Relaxed surfaces of Y2CF2 (P-3m1)

Miller indices refer to the conventional cell with roughly a = 3.7 Å, c = 6.3 Å. A slab's termination, or an adsorbate's site, needn't be the most stable one. Unless it was free, the lattice is the bulk crystal's, which may come from another functional.

A (0001) slab (2 C, 4 F and 4 Y atoms), relaxed in r2SCAN:
10
Lattice="3.6646 0 0 -1.8323 3.1737 0 0 0 26.517" pbc="T T F"
F 0 2.116 7.635
Y 1.832 1.058 8.748
C 0 0 10.105
Y 0 2.116 11.455
F 1.832 1.058 12.551
F 0 2.116 13.966
Y 1.832 1.058 15.062
C 0 0 16.412
Y 0 2.116 17.769
F 1.832 1.058 18.882

A (01-11) slab (6 C, 12 F and 12 Y atoms), relaxed in r2SCAN:
30
Lattice="3.6646 0 0 -1.8323 7.0723 0 0 0 31.065" pbc="T T F"
F 1.832 4.009 7.529
Y 0 5.393 8.218
C 1.832 7.011 8.588
Y 1.832 1.647 8.776
F 0 3.13 9.195
F 0 5.31 10.482
Y 1.832 6.807 10.959
C 1.832 1.435 11.268
Y 0 3.099 11.609
F 1.832 4.566 12.077
F 1.832 6.79 13.342
Y 1.832 1.172 13.778
C 0 2.85 14.112
Y 1.832 4.534 14.453
F 0 5.982 14.913
F 1.832 1.139 16.152
Y 0 2.587 16.612
C 1.832 4.27 16.953
Y 0 5.949 17.287
F 0 0.331 17.723
F 0 2.555 18.988
Y 1.832 4.022 19.456
C 0 5.685 19.797
Y 0 0.314 20.106
F 1.832 1.811 20.583
F 1.832 3.991 21.87
Y 0 5.474 22.289
C 0 0.11 22.477
Y 1.832 1.728 22.847
F 0 3.112 23.536

A (01-13) slab (6 C, 12 F and 12 Y atoms), relaxed in r2SCAN:
30
Lattice="3.6646 0 0 -1.8323 11.4278 0 0 0 25.8156" pbc="T T F"
F 0 3.139 7.669
Y 1.832 1.649 8.132
C 0 0.088 8.718
F 1.832 8.46 9.22
Y 0 9.905 9.155
F 1.832 5.656 9.37
Y 0 4.262 9.756
C 1.832 2.638 10.332
Y 0 1.019 10.894
F 0 8.381 11.105
F 0 10.9 11.176
Y 1.832 6.902 11.426
C 0 5.297 12.037
Y 1.832 3.692 12.588
F 0 2.195 12.929
F 1.832 11.026 12.886
Y 0 9.529 13.227
C 1.832 7.924 13.779
Y 0 6.318 14.389
F 1.832 2.321 14.639
F 1.832 4.839 14.711
Y 0 0.774 14.922
C 0 10.583 15.484
Y 1.832 8.959 16.059
F 0 7.565 16.446
F 0 4.761 16.595
Y 1.832 3.315 16.661
C 0 1.705 17.097
Y 1.832 0.144 17.683
F 1.832 10.082 18.146

A (01-12) slab (6 C, 12 F and 12 Y atoms), relaxed in r2SCAN:
30
Lattice="3.6646 0 0 0 8.9573 0 0 0 26.9808" pbc="T T F"
F 0 3.05 7.54
Y 1.832 1.614 7.785
F 0 5.792 8.039
C 0 8.905 8.131
Y 1.832 7.288 8.267
Y 0 3.975 9.792
F 1.832 5.493 9.861
C 1.832 2.274 10.1
Y 0 0.546 10.416
F 1.832 7.952 10.449
Y 1.832 6.207 12.17
F 0 7.763 12.185
C 0 4.532 12.329
Y 1.832 2.836 12.531
F 0 1.34 12.632
F 1.832 0.948 14.349
Y 0 8.409 14.45
C 1.832 6.712 14.652
F 1.832 3.482 14.795
Y 0 5.038 14.811
F 0 3.292 16.532
Y 1.832 1.741 16.564
C 0 0.013 16.881
F 0 5.751 17.12
Y 1.832 7.27 17.189
Y 0 3.957 18.714
C 1.832 2.34 18.85
F 1.832 5.453 18.942
Y 0 0.674 19.196
F 1.832 8.194 19.441
